Relaxed surfaces of TeSe2Ge3 (Cm)

Miller indices refer to the conventional cell with roughly a = 6.9 Å, b = 12.0 Å, c = 4.2 Å, beta = 123.2°. A slab's termination, or an adsorbate's site, needn't be the most stable one. Unless it was free, the lattice is the bulk crystal's, which may come from another functional.

A (100) slab (15 Ge, 10 Se and 5 Te atoms), relaxed in r2SCAN+D4 with the first 6 atoms held:
30
Lattice="4.2719 0 0 0 11.9677 0 0 0 26.3329" pbc="T T F"
Ge 3.77 3.905 12.995
Ge 3.77 8.063 12.995
Ge 3.858 0 13.18
Se 1.283 1.967 13.338
Te 1.349 5.984 13.269
Se 1.283 10 13.338
Te 1.38 5.984 7.349
Ge 3.993 0 7.524
Se 1.34 1.982 7.646
Ge 3.89 3.894 7.629
Ge 3.89 8.074 7.629
Se 1.34 9.986 7.646
Ge 1.755 5.984 10.246
Te 3.53 0 10.26
Ge 1.659 2.077 10.28
Se 3.498 4.028 10.25
Se 3.498 7.94 10.25
Ge 1.659 9.891 10.28
Te 3.374 0 16.186
Ge 1.527 2.109 16.333
Se 3.341 4.04 16.301
Se 3.341 7.928 16.301
Ge 1.527 9.859 16.333
Ge 1.62 5.984 16.423
Ge 3.816 0 18.922
Se 1.173 1.968 18.919
Ge 3.685 3.884 18.855
Ge 3.685 8.084 18.855
Se 1.173 9.999 18.919
Te 1.212 5.984 19.197

A (010) slab (9 Ge, 6 Se and 3 Te atoms), relaxed in r2SCAN+D4:
18
Lattice="4.2719 0 0 -0.5701 5.865 0 0 0 30.3858" pbc="T T F"
Se 4.208 0.073 7.315
Ge -0.121 2.487 7.288
Te 1.96 2.925 9.141
Ge 1.933 5.77 9.094
Se 0.01 0.086 11.207
Ge 0.123 2.581 11.355
Ge 1.955 5.568 13.095
Se 1.967 2.922 13.209
Ge 0.273 2.741 15.193
Te -0.47 5.836 15.193
Se 1.967 2.922 17.177
Ge 1.955 5.568 17.291
Ge 0.123 2.581 19.03
Se 0.01 0.086 19.179
Te 1.96 2.925 21.245
Ge 1.933 5.77 21.292
Se 4.208 0.073 23.071
Ge -0.121 2.487 23.098

A (13-1) slab (15 Ge, 10 Se and 5 Te atoms), relaxed in r2SCAN+D4 with the first 6 atoms held:
30
Lattice="5.8926 0 0 -2.3264 8.7455 0 0 0 26.2053" pbc="T T F"
Se 0.436 8.538 12.948
Se 0.023 2.745 12.988
Te 3.1 5.598 13.009
Ge 2.594 2.438 13.124
Ge 3.007 8.384 13.247
Ge 0.03 5.334 13.257
Te 0.013 2.79 7.224
Se 3.193 5.726 7.368
Se 0.542 8.648 7.437
Ge 2.806 2.462 7.518
Ge -0.12 5.552 7.461
Ge 3.05 8.318 7.462
Ge 2.858 5.418 9.906
Ge -0.29 2.647 10.018
Se 2.946 2.773 10.049
Se 0.259 5.723 10.026
Ge 0.312 8.337 10.068
Te 3.396 8.602 10.227
Te 2.884 2.627 16.003
Ge 2.807 5.424 15.969
Se 0.145 5.563 15.996
Ge -0.196 2.359 16.097
Ge 0.09 8.221 16.059
Se 3.369 8.479 16.13
Ge -0.154 5.274 18.613
Se -0.057 2.659 18.663
Se 3.263 5.614 18.725
Ge 3.202 8.135 18.696
Ge 2.478 2.45 18.769
Te 0.383 8.445 18.866

A (111) slab (15 Ge, 10 Se and 5 Te atoms), relaxed in r2SCAN+D4 with the first 11 atoms held:
30
Lattice="6.9161 0 0 2.2953 8.7537 0 0 0 26.191" pbc="T T F"
Te 2.294 8.722 10.894
Ge 4.666 4.098 11.18
Se 3.486 1.823 11.632
Ge 7.943 6.031 12.083
Se 6.89 3.62 12.446
Ge 4.625 7.93 12.943
Te 3.437 5.434 13.37
Ge 5.81 0.81 13.656
Se 6.924 7.288 14.108
Ge 2.17 2.743 14.559
Se 1.117 0.332 14.922
Ge 3.227 3.755 7.379
Se 2.319 1.542 7.93
Ge 6.877 5.805 8.158
Te 5.79 3.324 8.384
Ge 3.409 7.333 8.831
Ge 4.259 0.705 9.449
Se 2.159 5.132 9.416
Se 5.599 6.967 10.1
Ge 1.195 2.403 10.28
Ge 5.666 4.716 15.267
Te 4.576 2.241 15.872
Ge 2.389 6.261 16.155
Se 1.283 3.928 16.678
Ge 5.838 8.108 16.845
Se 4.653 5.862 17.29
Ge 7.066 1.022 17.433
Ge 3.17 2.971 18.203
Te 8.11 7.568 18.344
Se 2.288 0.707 18.706
